Relaxed structures from a DFT study of these cases:
- the Ni-O pair (Ni on Cu's site and interstitial O) in Cu (Fm-3m); 108-site supercell
- Ni on Cu's site in Cu (Fm-3m); 108-site supercell
- interstitial O in Cu (Fm-3m); 108-site supercell

They can include metastable forms, forms that only their symmetry keeps from distorting, and reference structures, such as a clean host or a free molecule. Many lattices were held, and may come from another functional. Learned potentials proposed many of the starting structures, and made any amorphous part.

A supercell with Ni in place of Cu (107 Cu and 1 Ni atoms), relaxed in r2SCAN:
108
Lattice="0 0 10.7158 10.7158 0 0 0 10.7158 0" pbc="T T T"
Cu 0 0 0
Cu 3.572 0 0
Ni 7.144 0 0
Cu 1.786 1.786 0
Cu 5.365 1.779 0
Cu 8.923 1.779 0
Cu 3.574 3.57 0
Cu 7.144 3.572 0
Cu 10.713 3.57 0
Cu 1.786 5.358 0
Cu 5.358 5.358 0
Cu 8.93 5.358 0
Cu 3.574 7.146 0
Cu 7.144 7.144 0
Cu 10.713 7.146 0
Cu 1.786 8.93 0
Cu 5.365 8.937 0
Cu 8.923 8.937 0
Cu 1.786 0 1.786
Cu 5.365 0 1.779
Cu 8.923 0 1.779
Cu 3.573 1.785 1.785
Cu 7.144 1.779 1.779
Cu 10.715 1.785 1.785
Cu 1.786 3.572 1.786
Cu 5.359 3.571 1.785
Cu 8.929 3.571 1.785
Cu 0 5.358 1.786
Cu 3.572 5.358 1.786
Cu 7.144 5.358 1.786
Cu 1.786 7.144 1.786
Cu 5.359 7.145 1.785
Cu 8.929 7.145 1.785
Cu 3.573 8.931 1.785
Cu 7.144 8.937 1.779
Cu 10.715 8.931 1.785
Cu 3.574 0 3.57
Cu 7.144 0 3.572
Cu 10.713 0 3.57
Cu 1.786 1.786 3.572
Cu 5.359 1.785 3.571
Cu 8.929 1.785 3.571
Cu 0 3.572 3.572
Cu 3.572 3.572 3.572
Cu 7.144 3.57 3.57
Cu 1.786 5.358 3.572
Cu 5.358 5.358 3.572
Cu 8.93 5.358 3.572
Cu 0 7.144 3.572
Cu 3.572 7.144 3.572
Cu 7.144 7.146 3.57
Cu 1.786 8.93 3.572
Cu 5.359 8.931 3.571
Cu 8.929 8.931 3.571
Cu 1.786 0 5.358
Cu 5.358 0 5.358
Cu 8.93 0 5.358
Cu 0 1.786 5.358
Cu 3.572 1.786 5.358
Cu 7.144 1.786 5.358
Cu 1.786 3.572 5.358
Cu 5.358 3.572 5.358
Cu 8.93 3.572 5.358
Cu 0 5.358 5.358
Cu 3.572 5.358 5.358
Cu 7.144 5.358 5.358
Cu 1.786 7.144 5.358
Cu 5.358 7.144 5.358
Cu 8.93 7.144 5.358
Cu 0 8.93 5.358
Cu 3.572 8.93 5.358
Cu 7.144 8.93 5.358
Cu 3.574 0 7.146
Cu 7.144 0 7.144
Cu 10.713 0 7.146
Cu 1.786 1.786 7.144
Cu 5.359 1.785 7.145
Cu 8.929 1.785 7.145
Cu 0 3.572 7.144
Cu 3.572 3.572 7.144
Cu 7.144 3.57 7.146
Cu 1.786 5.358 7.144
Cu 5.358 5.358 7.144
Cu 8.93 5.358 7.144
Cu 0 7.144 7.144
Cu 3.572 7.144 7.144
Cu 7.144 7.146 7.146
Cu 1.786 8.93 7.144
Cu 5.359 8.931 7.145
Cu 8.929 8.931 7.145
Cu 1.786 0 8.93
Cu 5.365 0 8.937
Cu 8.923 0 8.937
Cu 3.573 1.785 8.931
Cu 7.144 1.779 8.937
Cu 10.715 1.785 8.931
Cu 1.786 3.572 8.93
Cu 5.359 3.571 8.931
Cu 8.929 3.571 8.931
Cu 0 5.358 8.93
Cu 3.572 5.358 8.93
Cu 7.144 5.358 8.93
Cu 1.786 7.144 8.93
Cu 5.359 7.145 8.931
Cu 8.929 7.145 8.931
Cu 3.573 8.931 8.931
Cu 7.144 8.937 8.937
Cu 10.715 8.931 8.931

A supercell with Ni in place of Cu and interstitial O (107 Cu, 1 Ni and 1 O atoms), relaxed in r2SCAN:
109
Lattice="0 0 10.7158 10.7158 0 0 0 10.7158 0" pbc="T T T"
O 7.144 0 1.728
Cu 1.786 0 1.785
Cu 5.177 0 1.784
Cu 9.111 0 1.784
Cu 0.032 1.817 1.785
Cu 3.54 1.817 1.785
Cu 7.144 1.967 1.784
Cu 1.786 3.586 1.785
Cu 5.327 3.604 1.785
Cu 8.961 3.604 1.785
Cu 0.014 5.358 1.785
Cu 3.558 5.358 1.785
Cu 7.144 5.358 1.785
Cu 1.786 7.13 1.785
Cu 5.327 7.112 1.785
Cu 8.961 7.112 1.785
Cu 7.144 8.749 1.784
Cu 0.032 8.899 1.785
Cu 3.54 8.899 1.785
Cu 0.028 0 3.598
Cu 3.544 0 3.598
Cu 1.786 1.8 3.588
Cu 5.335 1.808 3.591
Cu 8.952 1.808 3.591
Cu 0.011 3.583 3.583
Cu 3.561 3.583 3.583
Cu 7.144 3.6 3.598
Cu 1.786 5.358 3.579
Cu 5.344 5.358 3.588
Cu 8.944 5.358 3.588
Cu 0.011 7.133 3.583
Cu 3.561 7.133 3.583
Cu 7.144 7.116 3.598
Cu 1.786 8.916 3.588
Cu 5.335 8.907 3.591
Cu 8.952 8.907 3.591
Cu 7.144 0 3.733
Cu 1.786 0 5.367
Cu 5.332 0 5.38
Cu 8.955 0 5.38
Cu 0.008 1.794 5.369
Cu 3.564 1.794 5.369
Cu 7.144 1.812 5.38
Cu 1.786 3.58 5.365
Cu 5.35 3.58 5.369
Cu 8.938 3.58 5.369
Cu 0.008 5.358 5.365
Cu 3.564 5.358 5.365
Cu 7.144 5.358 5.367
Cu 1.786 7.136 5.365
Cu 5.35 7.136 5.369
Cu 8.938 7.136 5.369
Cu 0.008 8.922 5.369
Cu 3.564 8.922 5.369
Cu 7.144 8.904 5.38
Cu 0.01 0 7.143
Cu 3.562 0 7.143
Cu 7.144 0 7.148
Cu 1.786 1.793 7.141
Cu 5.348 1.796 7.144
Cu 8.94 1.796 7.144
Cu 0.006 3.578 7.141
Cu 3.565 3.578 7.141
Cu 7.144 3.582 7.143
Cu 1.786 5.358 7.142
Cu 5.351 5.358 7.141
Cu 8.937 5.358 7.141
Cu 0.006 7.137 7.141
Cu 3.565 7.137 7.141
Cu 7.144 7.134 7.143
Cu 1.786 8.923 7.141
Cu 5.348 8.92 7.144
Cu 8.94 8.92 7.144
Cu 1.786 0 8.913
Cu 5.341 0 8.909
Cu 8.947 0 8.909
Cu 0.009 1.793 8.915
Cu 3.563 1.793 8.915
Cu 7.144 1.803 8.909
Cu 1.786 3.579 8.917
Cu 5.35 3.581 8.915
Cu 8.937 3.581 8.915
Cu 0.007 5.358 8.917
Cu 3.564 5.358 8.917
Cu 7.144 5.358 8.913
Cu 1.786 7.136 8.917
Cu 5.35 7.135 8.915
Cu 8.937 7.135 8.915
Cu 0.009 8.922 8.915
Cu 3.563 8.922 8.915
Cu 7.144 8.913 8.909
Ni 7.144 0 10.571
Cu 0.03 0 10.684
Cu 3.542 0 10.684
Cu 1.786 1.8 10.698
Cu 5.339 1.805 10.693
Cu 8.949 1.805 10.693
Cu 0.009 3.581 10.702
Cu 3.563 3.581 10.702
Cu 7.144 3.602 10.684
Cu 1.786 5.358 10.704
Cu 5.344 5.358 10.698
Cu 8.944 5.358 10.698
Cu 0.009 7.135 10.702
Cu 3.563 7.135 10.702
Cu 7.144 7.114 10.684
Cu 1.786 8.916 10.698
Cu 5.339 8.911 10.693
Cu 8.949 8.911 10.693

A supercell with Ni in place of Cu and interstitial O (107 Cu, 1 Ni and 1 O atoms), relaxed in r2SCAN:
109
Lattice="0 0 10.7158 10.7158 0 0 0 10.7158 0" pbc="T T T"
Cu 1.815 0.031 1.785
Cu 5.335 0.029 1.777
Cu 8.921 0.177 1.777
Cu 0.026 1.815 1.785
Cu 3.573 1.799 1.785
Cu 7.114 1.809 1.777
Cu 1.8 3.571 1.786
Cu 5.345 3.571 1.785
Cu 8.928 3.573 1.784
Cu 0.03 5.328 1.786
Cu 3.572 5.344 1.786
Cu 7.113 5.329 1.785
Cu 8.929 6.959 1.785
Cu 1.816 7.114 1.786
Cu 5.329 7.117 1.785
Cu 0.185 8.931 1.785
Cu 3.571 8.931 1.784
Cu 6.967 8.938 1.777
O 8.937 8.923 1.793
Cu 0.022 0.025 3.593
Cu 3.574 0.014 3.583
Cu 7.119 0.024 3.594
Cu 1.797 1.798 3.582
Cu 5.347 1.797 3.581
Cu 8.929 1.815 3.598
Cu 0.013 3.571 3.585
Cu 3.572 3.572 3.579
Cu 7.13 3.57 3.583
Cu 1.798 5.346 3.583
Cu 5.346 5.347 3.582
Cu 8.93 5.328 3.602
Cu 0.025 7.119 3.597
Cu 3.573 7.131 3.585
Cu 7.119 7.122 3.593
Cu 1.816 8.93 3.602
Cu 5.329 8.931 3.598
Cu 8.929 8.931 3.757
Cu 1.797 0.01 5.369
Cu 5.346 0.01 5.368
Cu 8.929 0.031 5.387
Cu 0.01 1.798 5.369
Cu 3.572 1.794 5.366
Cu 7.133 1.798 5.368
Cu 1.794 3.572 5.366
Cu 5.35 3.572 5.366
Cu 8.93 3.571 5.371
Cu 0.011 5.346 5.37
Cu 3.572 5.349 5.366
Cu 7.134 5.347 5.369
Cu 1.798 7.133 5.37
Cu 5.346 7.134 5.369
Cu 8.93 7.114 5.388
Cu 0.03 8.93 5.388
Cu 3.572 8.93 5.371
Cu 7.113 8.93 5.387
Cu 0.011 0.014 7.146
Cu 3.574 0.008 7.146
Cu 7.129 0.015 7.144
Cu 1.794 1.794 7.144
Cu 5.35 1.794 7.144
Cu 8.929 1.799 7.145
Cu 0.007 3.572 7.144
Cu 3.572 3.572 7.144
Cu 7.136 3.57 7.146
Cu 1.794 5.349 7.144
Cu 5.35 5.35 7.144
Cu 8.93 5.344 7.144
Cu 0.013 7.131 7.145
Cu 3.572 7.136 7.144
Cu 7.13 7.133 7.146
Cu 1.8 8.93 7.144
Cu 5.345 8.931 7.145
Cu 8.928 8.931 7.143
Cu 1.796 0.01 8.918
Cu 5.354 0.011 8.926
Cu 8.921 0.029 8.907
Cu 0.009 1.797 8.919
Cu 3.572 1.794 8.922
Cu 7.133 1.79 8.926
Cu 1.794 3.572 8.922
Cu 5.35 3.572 8.922
Cu 8.929 3.571 8.917
Cu 0.01 5.347 8.918
Cu 3.572 5.35 8.922
Cu 7.133 5.347 8.918
Cu 1.797 7.134 8.918
Cu 5.347 7.135 8.919
Cu 8.929 7.117 8.901
Cu 0.026 8.931 8.901
Cu 3.573 8.931 8.917
Cu 7.114 8.939 8.907
Cu 8.921 8.938 10.539
Cu 0.022 0.024 10.691
Cu 3.572 0.015 10.701
Ni 7.117 0.027 10.689
Cu 1.796 1.798 10.705
Cu 5.354 1.79 10.705
Cu 8.921 1.809 10.686
Cu 0.011 3.57 10.702
Cu 3.574 3.57 10.708
Cu 7.129 3.572 10.701
Cu 1.797 5.347 10.706
Cu 5.346 5.347 10.705
Cu 8.929 5.329 10.684
Cu 0.022 7.122 10.691
Cu 3.574 7.133 10.702
Cu 7.119 7.122 10.691
Cu 1.815 8.93 10.684
Cu 5.335 8.939 10.686

A supercell with Ni in place of Cu and interstitial O (107 Cu, 1 Ni and 1 O atoms), relaxed in r2SCAN:
109
Lattice="0 0 10.7158 10.7158 0 0 0 10.7158 0" pbc="T T T"
Ni 7.183 0 0.026
Cu 10.689 0 0.029
Cu 1.762 1.809 0.025
Cu 5.391 1.801 0.022
Cu 8.924 1.792 0.013
Cu 3.574 3.599 0.029
Cu 7.156 3.584 0.01
Cu 10.702 3.581 0.011
Cu 1.772 5.358 0.015
Cu 5.372 5.358 0.014
Cu 8.93 5.358 0.008
Cu 3.574 7.117 0.029
Cu 7.156 7.132 0.01
Cu 10.702 7.135 0.011
Cu 1.762 8.906 0.025
Cu 5.391 8.915 0.022
Cu 8.924 8.924 0.013
Cu 3.568 0 0.186
Cu 1.756 0 1.817
Cu 5.397 0 1.804
Cu 8.926 0 1.795
Cu 3.573 1.816 1.815
Cu 7.158 1.787 1.789
Cu 10.703 1.795 1.797
Cu 1.775 3.583 1.798
Cu 5.37 3.581 1.796
Cu 8.929 3.579 1.794
Cu 3.573 5.358 1.799
Cu 7.153 5.358 1.794
Cu 10.707 5.358 1.795
Cu 1.775 7.132 1.798
Cu 5.37 7.135 1.796
Cu 8.929 7.137 1.794
Cu 3.573 8.9 1.815
Cu 7.158 8.928 1.789
Cu 10.703 8.921 1.797
Cu 3.576 0 3.569
Cu 7.158 0 3.573
Cu 10.701 0 3.572
Cu 1.772 1.8 3.572
Cu 5.374 1.798 3.569
Cu 8.929 1.793 3.572
Cu 3.573 3.585 3.572
Cu 7.152 3.577 3.57
Cu 10.707 3.58 3.572
Cu 1.779 5.358 3.572
Cu 5.366 5.358 3.571
Cu 8.93 5.358 3.572
Cu 3.573 7.131 3.572
Cu 7.152 7.138 3.57
Cu 10.707 7.136 3.572
Cu 1.772 8.916 3.572
Cu 5.374 8.918 3.569
Cu 8.929 8.923 3.572
Cu 1.757 0 5.328
Cu 5.388 0 5.33
Cu 8.931 0 5.345
Cu 3.573 1.815 5.329
Cu 7.156 1.795 5.347
Cu 10.704 1.797 5.347
Cu 1.776 3.584 5.346
Cu 5.369 3.583 5.347
Cu 3.573 5.358 5.345
Cu 10.707 5.358 5.35
Cu 1.776 7.132 5.346
Cu 5.369 7.133 5.347
Cu 3.573 8.901 5.329
Cu 7.156 8.92 5.347
Cu 10.704 8.919 5.347
Cu 8.929 3.58 5.35
Cu 7.152 5.358 5.35
Cu 8.929 7.136 5.35
Cu 3.571 0 6.965
Cu 7.174 0 7.115
Cu 10.686 0 7.117
Cu 1.761 1.81 7.12
Cu 5.382 1.808 7.122
Cu 8.93 1.799 7.132
Cu 3.572 3.601 7.115
Cu 7.155 3.581 7.137
Cu 10.704 3.583 7.134
Cu 1.772 5.358 7.13
Cu 5.372 5.358 7.131
Cu 8.929 5.358 7.137
Cu 3.572 7.115 7.115
Cu 7.155 7.135 7.137
Cu 10.704 7.133 7.134
Cu 1.761 8.906 7.12
Cu 5.382 8.908 7.122
Cu 8.93 8.917 7.132
Cu 1.611 0 8.928
O 3.584 0 8.934
Cu 5.549 0 8.943
Cu 8.923 0 8.938
Cu 7.175 1.81 8.938
Cu 10.688 1.814 8.931
Cu 3.566 1.967 8.929
Cu 1.756 3.603 8.931
Cu 5.387 3.598 8.931
Cu 8.93 3.585 8.931
Cu 3.573 5.358 8.93
Cu 7.157 5.358 8.93
Cu 10.701 5.358 8.93
Cu 1.756 7.113 8.931
Cu 5.387 7.118 8.931
Cu 8.93 7.131 8.931
Cu 3.566 8.749 8.929
Cu 7.175 8.906 8.938
Cu 10.688 8.902 8.931
